Relaxed surfaces of Cd5CaPb2O8 (I4/mmm)

Miller indices refer to the conventional cell with roughly a = 6.9 Å, c = 9.7 Å. A slab's termination, or an adsorbate's site, needn't be the most stable one. Unless it was free, the lattice is the bulk crystal's, which may come from another functional.

A (001) slab (3 Ca, 15 Cd, 24 O and 6 Pb atoms), relaxed in r2SCAN with the first 16 atoms held:
48
Lattice="6.873 0 0 0 6.873 0 0 0 27.1742" pbc="T T F"
Ca 0 0 12.367
Pb 3.436 0 12.367
O 1.714 1.714 12.367
O 5.159 1.714 12.367
Pb 0 3.436 12.367
Cd 3.436 3.436 12.367
O 1.714 5.159 12.367
O 5.159 5.159 12.367
O 0 0 14.807
O 3.436 0 14.796
Cd 1.718 1.718 14.796
Cd 5.155 1.718 14.796
O 0 3.436 14.796
O 3.436 3.436 14.785
Cd 1.718 5.155 14.796
Cd 5.155 5.155 14.796
Pb 3.435 0 7.321
Pb 6.872 3.436 7.321
Cd 6.872 0 7.816
O 1.707 1.708 7.768
O 5.165 1.708 7.768
Ca 3.436 3.437 7.803
O 1.708 5.166 7.768
O 5.164 5.166 7.768
O 3.436 0.001 9.694
O 0 3.437 9.693
Cd 1.712 1.713 9.984
Cd 5.16 1.713 9.984
Cd 1.712 5.16 9.984
Cd 5.16 5.16 9.984
O 0 0 10.1
O 3.436 3.437 10.09
O 5.197 1.743 17.002
O 1.649 1.768 17.029
O 1.794 5.175 17.033
O 5.101 5.18 17.001
Ca 3.396 3.406 17.143
Cd 0.053 6.844 17.131
Pb 3.523 0.004 17.294
Pb 6.802 3.447 17.298
O 0.495 6.795 19.42
O 2.912 3.357 19.481
Cd 1.43 1.859 19.586
Cd 1.978 5.296 19.578
Cd 5.339 0.663 20.17
Cd 4.938 4.098 20.239
O 6.265 2.525 20.32
O 4.013 5.963 20.318

A (110) slab (3 Ca, 15 Cd, 24 O and 6 Pb atoms), relaxed in r2SCAN with the first 16 atoms held:
48
Lattice="6.8712 0 0 0.0036 6.8712 0 0 0 27.1752" pbc="T T F"
Cd 0 0 12.37
Cd 3.436 0 12.37
O 1.722 1.722 12.37
O 5.162 1.71 12.37
Cd 0.002 3.436 12.37
Ca 3.437 3.436 12.37
O 5.152 5.15 12.37
O 1.713 5.161 12.37
O 0 0 14.805
O 3.436 0 14.8
Pb 1.719 1.718 14.8
Cd 5.154 1.718 14.8
O 0.002 3.436 14.8
O 3.437 3.436 14.795
Cd 1.721 5.153 14.8
Pb 5.156 5.153 14.8
O 1.936 2.158 7.265
O 5.464 4.691 7.283
Cd 6.84 3.071 7.461
Cd 3.443 3.755 7.51
Cd 3.384 0.376 7.631
Ca 6.84 6.504 7.557
O 5.317 1.356 7.73
O 2.053 5.551 7.716
Pb 1.671 1.76 9.91
Pb 5.118 5.132 9.911
Cd 5.186 1.694 10.012
O 3.288 3.407 10.034
Cd 1.781 5.198 10.006
O 0.012 6.645 10
O 3.419 0.226 10.131
O 6.71 3.47 10.095
O 5.168 1.759 17.043
O 1.709 5.122 17.039
Cd 3.437 0.009 17.228
Cd 6.853 3.426 17.174
Cd 3.415 3.454 17.167
Ca 0.011 6.864 17.253
O 1.735 1.656 17.528
O 5.148 5.211 17.531
O 3.745 0.285 19.441
Cd 5.033 1.979 19.398
O 6.761 3.243 19.402
O 3.316 3.615 19.413
Cd 1.63 4.916 19.417
O 0.315 6.57 19.49
Pb 1.685 1.579 19.89
Pb 5.121 5.296 19.886
